Relaxed surfaces of GaIn3O6 (R3)

Miller indices refer to the conventional cell with roughly a = 5.4 Å, c = 14.2 Å. A slab's termination, or an adsorbate's site, needn't be the most stable one. Unless it was free, the lattice is the bulk crystal's, which may come from another functional.

A (0001) slab (3 Ga, 9 In and 18 O atoms), relaxed in r2SCAN+rVV10 with the first 12 atoms held:
30
Lattice="5.3695 0 0 -2.6847 4.6501 0 0 0 27.8853" pbc="T T F"
In 0 0 11.273
Ga 0 3.1 11.891
O -0.709 1.507 12.791
O 1.734 3.283 12.791
O -1.026 4.51 12.791
In 2.685 1.55 13.579
In 0 0 14.33
O 3.484 0.239 15.225
O 1.15 1.513 15.225
O 3.42 2.898 15.225
In 0 3.1 15.994
Ga 2.685 1.55 16.613
Ga 0 0 7.911
O 1.767 0.114 8.013
O 4.387 1.473 8.013
O 1.9 3.063 8.013
In 0 3.1 8.898
In 2.685 1.55 9.399
O 0.827 1.763 10.449
O -1.571 3.052 10.449
O 0.744 4.485 10.449
O -0.959 1.695 17.51
O 1.696 2.972 17.51
O -0.737 4.633 17.51
In 0 0 18.512
In 0 3.1 19.003
O 0.714 1.431 19.966
O -1.803 3.317 19.966
O 1.089 4.553 19.966
In 2.685 1.55 20.056

A (01-12) slab (3 Ga, 9 In and 18 O atoms), relaxed in r2SCAN+rVV10 with the first 10 atoms held:
30
Lattice="5.3695 0 0 0 5.6482 0 0 0 24.5164" pbc="T T F"
O 4.661 4.047 11.057
O 3.42 1.197 11.23
In 0 1.951 11.483
In 2.685 4.729 11.453
O 1.15 0.437 12.388
O 1.659 3.143 12.433
Ga 2.685 1.617 13.118
In 0 4.506 13.161
O 4.419 2.47 13.459
O 3.484 5.386 13.452
O 1.997 0.862 7.23
O 0.728 3.686 7.316
In 0.136 1.682 7.637
In 2.577 4.532 7.651
O 4.363 0.057 8.449
O 3.827 2.993 8.39
Ga 5.369 4.172 9.197
In 2.719 1.413 9.264
O 0.817 2.295 9.598
O 1.724 5.015 9.601
O 1.971 1.517 14.919
O 0.775 4.301 15.056
In 5.348 2.181 15.4
In 2.74 5.067 15.419
O 4.371 0.565 16.413
O 3.822 3.503 16.357
Ga 0.193 4.723 16.858
In 2.559 1.957 17.039
O 1.748 0.04 17.289
O 0.789 2.977 17.351

A (10-17) slab (6 Ga, 18 In and 36 O atoms), relaxed in r2SCAN+rVV10 with the first 24 atoms held:
60
Lattice="5.3695 0 0 -2.6847 11.833 0 0 0 26.5083" pbc="T T F"
O -0.709 4.769 11.26
In 2.685 1.281 11.398
Ga 0 2.949 11.449
O 0.8 11.166 11.389
O 1.659 6.279 11.917
O 0.735 1.159 12.184
In 2.685 11.028 12.305
O -0.951 7.404 12.406
In 0 9.307 12.376
O 3.835 2.429 12.736
O 1.976 9.033 13.115
O 0.8 3.597 13.244
In 0 5.545 13.253
Ga 2.685 7.213 13.304
O -1.026 10.543 13.772
O 3.42 5.423 14.039
In 0 1.738 14.231
In 2.685 3.459 14.161
O 1.734 11.668 14.262
O 1.15 6.693 14.592
O 1.976 1.464 14.971
O 3.484 7.861 15.1
In 2.685 9.808 15.109
Ga 0 11.477 15.16
O 3.94 0.92 7.174
O 0.951 2.412 7.662
In 2.883 2.198 8.266
In 0.059 0.595 8.476
O 3.519 4.179 8.488
In 0.16 4.007 8.563
O 1.883 10.458 8.754
O 1.071 5.733 9.042
O 1.969 0.296 9.346
O 3.534 6.984 9.537
In 2.672 8.768 9.653
Ga 0.248 10.574 9.684
O 4.392 1.9 10.078
In 2.703 5.079 10.267
O 0.672 8.736 10.289
O 1.649 3.162 10.502
In -0.008 6.75 10.468
O -1.52 9.97 10.902
O 4.252 2.942 15.636
In 2.728 6.016 16.039
O 0.758 9.692 15.977
O 1.821 4.095 16.174
In 0.012 7.659 16.197
O -1.547 11.065 16.406
Ga 0.019 3.957 16.722
O -0.721 5.623 16.845
O 3.644 0.439 16.934
In 2.441 2.11 17.009
O 1.75 7.247 17.469
O 0.517 2.487 17.793
In 0.052 0.319 17.982
O -0.938 8.566 17.991
In -0.031 10.492 17.983
Ga 2.653 8.636 18.137
O 1.926 10.166 18.711
O 1.803 0.253 18.97

A (10-14) slab (4 Ga, 12 In and 24 O atoms), relaxed in r2SCAN+rVV10 with the first 18 atoms held:
40
Lattice="5.3695 0 0 0 7.7932 0 0 0 25.7294" pbc="T T F"
O 3.484 6.923 10.759
O 1.734 3.027 10.851
In 2.685 1.02 11.231
In 2.685 4.883 11.275
In 0 6.572 11.616
Ga 0 2.628 11.678
O 4.661 4.441 11.927
O 0.735 0.715 11.965
O 3.835 1.817 12.804
O 1.659 5.75 12.925
O 0.8 2.83 13.576
O 4.419 6.727 13.668
In 0 4.719 14.048
In 0 0.79 14.092
In 2.685 2.478 14.433
Ga 2.685 6.327 14.495
O 1.976 0.347 14.745
O 3.42 4.414 14.783
O 3.799 2.018 7.208
O 0.795 3.316 7.989
O 4.479 6.973 8.062
In 5.283 1.23 8.303
In 5.299 5.058 8.473
In 2.671 2.821 8.652
O 1.858 0.639 9.026
Ga 2.833 6.789 8.979
O 3.32 4.829 9.097
O 1.156 5.918 9.966
O 4.328 2.008 10.15
O 1.191 5.585 15.603
O 4.276 1.585 15.764
O 1.849 2.63 16.514
O 3.669 6.592 16.538
In 2.549 0.522 16.835
In 2.751 4.545 16.991
Ga 0.076 2.306 17.066
In 0.135 6.147 17.421
O 4.681 3.896 17.541
O 0.636 0.575 17.684
O 1.748 5.571 18.441
